Relaxed structures: R-3m PdCoO2(01-12) on P4mm BaTiO3(110)

4 cells of PdCoO2(01-12) on 3 of BaTiO3(110), with [2-1-10] along [1-10]; the film is strained by −0.2% and −1.2% in the plane and +0.8% along its normal. The learned potential PET-MAD placed the film on the substrate, for up to three pairs of terminations. DFT then relaxed up to 6 Å on each side of the interface, with the rest of the substrate held and the rest of the film rigid, and the same atoms of each slab alone.

The strained slab of R-3m PdCoO2(01-12) alone (20 Co, 40 O and 20 Pd atoms), relaxed in r2SCAN+rVV10:
80
Lattice="0 5.6231 0 -12.1137 0 0 0 0 24" pbc="T T F"
O -6.634 0.357 6.74
O -0.577 0.357 6.74
O -6.634 3.168 6.74
O -0.577 3.168 6.74
Pd -8.506 0.356 7.325
Pd -2.449 0.356 7.325
Co -11.655 1.763 7.297
Co -5.598 1.763 7.298
Pd -8.506 3.168 7.325
Pd -2.449 3.168 7.324
Co -11.655 4.574 7.298
Co -5.598 4.574 7.298
O -10.458 0.357 7.792
O -4.401 0.357 7.792
O -10.458 3.168 7.792
O -4.401 3.168 7.792
O -12.061 1.763 9.099
O -6.004 1.763 9.099
O -12.061 4.574 9.099
O -6.004 4.574 9.099
Co -10.933 0.357 9.623
Co -4.876 0.357 9.623
Pd -7.907 1.763 9.641
Pd -1.85 1.763 9.641
Co -10.933 3.169 9.623
Co -4.876 3.169 9.623
Pd -7.907 4.574 9.641
Pd -1.85 4.574 9.641
O -9.808 1.763 10.178
O -3.751 1.763 10.178
O -9.808 4.574 10.178
O -3.751 4.574 10.178
O -11.437 0.357 11.454
O -5.38 0.357 11.454
O -11.437 3.169 11.454
O -5.38 3.169 11.454
Pd -7.285 0.355 12
Pd -1.228 0.355 12
Co -10.314 1.764 12.002
Co -4.257 1.764 12.002
Pd -7.285 3.167 12
Pd -1.228 3.167 12
Co -10.314 4.575 12.002
Co -4.257 4.575 12.002
O -9.191 0.357 12.55
O -3.134 0.357 12.55
O -9.191 3.169 12.55
O -3.134 3.169 12.55
O -10.82 1.763 13.819
O -4.763 1.763 13.819
O -10.82 4.574 13.819
O -4.763 4.574 13.819
Co -9.7 0.357 14.379
Co -3.643 0.357 14.379
Pd -6.668 1.763 14.35
Pd -0.611 1.763 14.35
Co -9.7 3.168 14.379
Co -3.643 3.168 14.379
Pd -6.668 4.574 14.35
Pd -0.611 4.574 14.35
O -8.578 1.763 14.907
O -2.521 1.763 14.907
O -8.578 4.574 14.907
O -2.521 4.574 14.907
O -10.175 0.355 16.229
O -4.118 0.355 16.229
O -10.175 3.167 16.229
O -4.118 3.167 16.229
Pd -6.079 0.356 16.675
Pd -0.022 0.356 16.675
Co -8.972 1.761 16.707
Co -2.915 1.761 16.707
Pd -6.079 3.168 16.675
Pd -0.022 3.168 16.675
Co -8.972 4.572 16.707
Co -2.915 4.572 16.707
O -7.947 0.355 17.275
O -1.89 0.355 17.275
O -7.947 3.166 17.275
O -1.89 3.166 17.275
